Relaxed structures: F-43m CdTe(110) on R-3m KNdTe2(10-14)

3 cells of CdTe(110) on 2 of KNdTe2(10-14), with [1-10] along [1-210]; the film is strained by −0.4% and −1.0% in the plane and +0.9% along its normal. The learned potential PET-MAD placed the film on the substrate, for up to three pairs of terminations. DFT then relaxed up to 6 Å on each side of the interface, with the rest of the substrate held and the rest of the film rigid, and the same atoms of each slab alone.

The interface (30 Cd, 14 K, 14 Nd and 58 Te atoms), relaxed in r2SCAN+rVV10:
116
Lattice="4.5956 0 0 0 19.3924 0 0 0 57.6" pbc="T T F"
Te 2.303 8.787 6.55
Te 2.303 18.484 6.55
K 0.006 6.153 6.719
K 0.006 15.849 6.719
Te 2.299 3.461 6.877
Te 2.299 13.158 6.877
Nd 0.003 1.187 6.961
Nd 0.003 10.884 6.961
Te 4.595 1.319 10.091
Nd 2.298 3.588 10.112
K 2.298 8.402 10.103
Te 4.595 11.015 10.091
Nd 2.298 13.284 10.112
K 2.298 18.098 10.103
Te 4.591 5.808 10.244
Te 4.591 15.504 10.244
Te 2.298 3.623 13.368
Te 2.298 13.319 13.368
K 0 0.984 13.509
Nd 0 5.832 13.509
K 0 10.68 13.509
Nd 0 15.528 13.509
Te 2.298 8.041 13.65
Te 2.298 17.737 13.65
Te 0 5.801 16.699
Te 0 15.497 16.699
K 2.298 3.162 16.84
Nd 2.298 8.01 16.84
K 2.298 12.858 16.84
Nd 2.298 17.706 16.84
Te 0 0.523 16.981
Te 0 10.219 16.981
Te 2.298 7.979 20.03
Te 2.298 17.675 20.03
Nd 0 0.492 20.171
K 0 5.34 20.171
Nd 0 10.188 20.171
K 0 15.036 20.171
Te 2.298 2.701 20.312
Te 2.298 12.397 20.312
Te 4.594 0.511 23.343
Te 4.593 10.237 23.384
Nd 2.296 2.702 23.468
K 2.296 17.334 23.455
Te 4.594 4.939 23.633
K 2.296 7.516 23.59
Nd 2.296 12.449 23.558
Te 4.593 14.641 23.697
Te 2.295 2.614 26.552
K 0.005 9.603 26.696
Nd 4.593 4.736 26.807
Te 2.293 17.108 26.84
Te 2.294 12.629 26.933
Nd 4.592 14.91 26.875
K 4.592 0.236 27.051
Te 2.296 6.893 27.33
Te 4.591 3.689 29.834
Cd 2.294 5.375 29.829
Cd 2.285 11.511 29.802
Te 4.583 9.966 29.874
Cd 2.292 17.56 29.912
Te 4.589 15.996 29.952
Te 2.29 0.213 31.959
Cd 4.588 1.932 32.103
Te 2.289 13.119 32.144
Te 2.289 6.831 32.218
Cd 4.587 8.433 32.175
Cd 4.587 14.645 32.388
Te 4.587 3.525 34.481
Cd 2.289 5.162 34.482
Te 4.587 9.989 34.481
Cd 2.289 11.626 34.482
Te 4.587 16.453 34.481
Cd 2.289 18.09 34.482
Te 2.289 0.293 36.809
Cd 4.587 1.93 36.81
Te 2.289 6.757 36.809
Cd 4.587 8.394 36.81
Te 2.289 13.221 36.809
Cd 4.587 14.858 36.81
Te 4.587 3.525 39.137
Cd 2.289 5.162 39.137
Te 4.587 9.989 39.137
Cd 2.289 11.626 39.137
Te 4.587 16.453 39.137
Cd 2.289 18.09 39.137
Te 2.289 0.293 41.464
Cd 4.587 1.93 41.465
Te 2.289 6.757 41.464
Cd 4.587 8.394 41.465
Te 2.289 13.221 41.464
Cd 4.587 14.858 41.465
Te 4.587 3.525 43.792
Cd 2.289 5.162 43.793
Te 4.587 9.989 43.792
Cd 2.289 11.626 43.793
Te 4.587 16.453 43.792
Cd 2.289 18.09 43.793
Te 2.289 0.293 46.12
Cd 4.587 1.93 46.121
Te 2.289 6.757 46.12
Cd 4.587 8.394 46.121
Te 2.289 13.221 46.12
Cd 4.587 14.858 46.121
Te 4.585 3.583 48.397
Te 4.585 10.047 48.397
Te 4.585 16.512 48.397
Cd 2.288 5.235 48.533
Cd 2.288 11.699 48.533
Cd 2.288 18.163 48.533
Cd 4.587 1.456 50.167
Cd 4.587 7.92 50.167
Cd 4.587 14.384 50.167
Te 2.289 0.14 50.978
Te 2.289 6.604 50.978
Te 2.289 13.068 50.978

The strained slab of F-43m CdTe(110) alone (30 Cd and 30 Te atoms), relaxed in r2SCAN+rVV10:
60
Lattice="4.5956 0 0 0 19.3924 0 0 0 34.56" pbc="T T F"
Te 4.583 3.403 6.602
Te 4.583 9.867 6.604
Te 4.582 16.332 6.603
Cd 2.285 4.72 7.415
Cd 2.285 11.183 7.415
Cd 2.285 17.649 7.416
Cd 4.582 2.035 9.048
Cd 4.582 8.498 9.048
Cd 4.581 14.963 9.048
Te 2.283 0.383 9.185
Te 2.283 6.847 9.185
Te 2.283 13.312 9.185
Te 4.583 3.558 11.46
Cd 2.284 5.194 11.461
Te 4.583 10.022 11.46
Cd 2.284 11.659 11.461
Te 4.583 16.486 11.46
Cd 2.284 18.123 11.461
Te 2.285 0.325 13.788
Cd 4.582 1.962 13.789
Te 2.285 6.79 13.788
Cd 4.582 8.426 13.789
Te 2.285 13.254 13.788
Cd 4.582 14.891 13.789
Te 4.583 3.558 16.116
Cd 2.284 5.194 16.117
Te 4.583 10.022 16.116
Cd 2.284 11.659 16.117
Te 4.583 16.486 16.116
Cd 2.284 18.123 16.117
Te 2.285 0.325 18.444
Cd 4.582 1.962 18.444
Te 2.285 6.79 18.444
Cd 4.582 8.426 18.444
Te 2.285 13.254 18.444
Cd 4.582 14.891 18.444
Te 4.583 3.558 20.771
Cd 2.284 5.194 20.772
Te 4.583 10.022 20.771
Cd 2.284 11.659 20.772
Te 4.583 16.486 20.771
Cd 2.284 18.123 20.772
Te 2.285 0.325 23.099
Cd 4.582 1.962 23.1
Te 2.285 6.79 23.099
Cd 4.582 8.426 23.1
Te 2.285 13.254 23.099
Cd 4.582 14.891 23.1
Te 4.581 3.616 25.376
Te 4.581 10.08 25.376
Te 4.581 16.544 25.376
Cd 2.284 5.268 25.512
Cd 2.284 11.732 25.512
Cd 2.284 18.196 25.512
Cd 4.583 1.488 27.146
Cd 4.583 7.953 27.146
Cd 4.583 14.417 27.146
Te 2.285 0.172 27.958
Te 2.285 6.636 27.958
Te 2.285 13.1 27.958
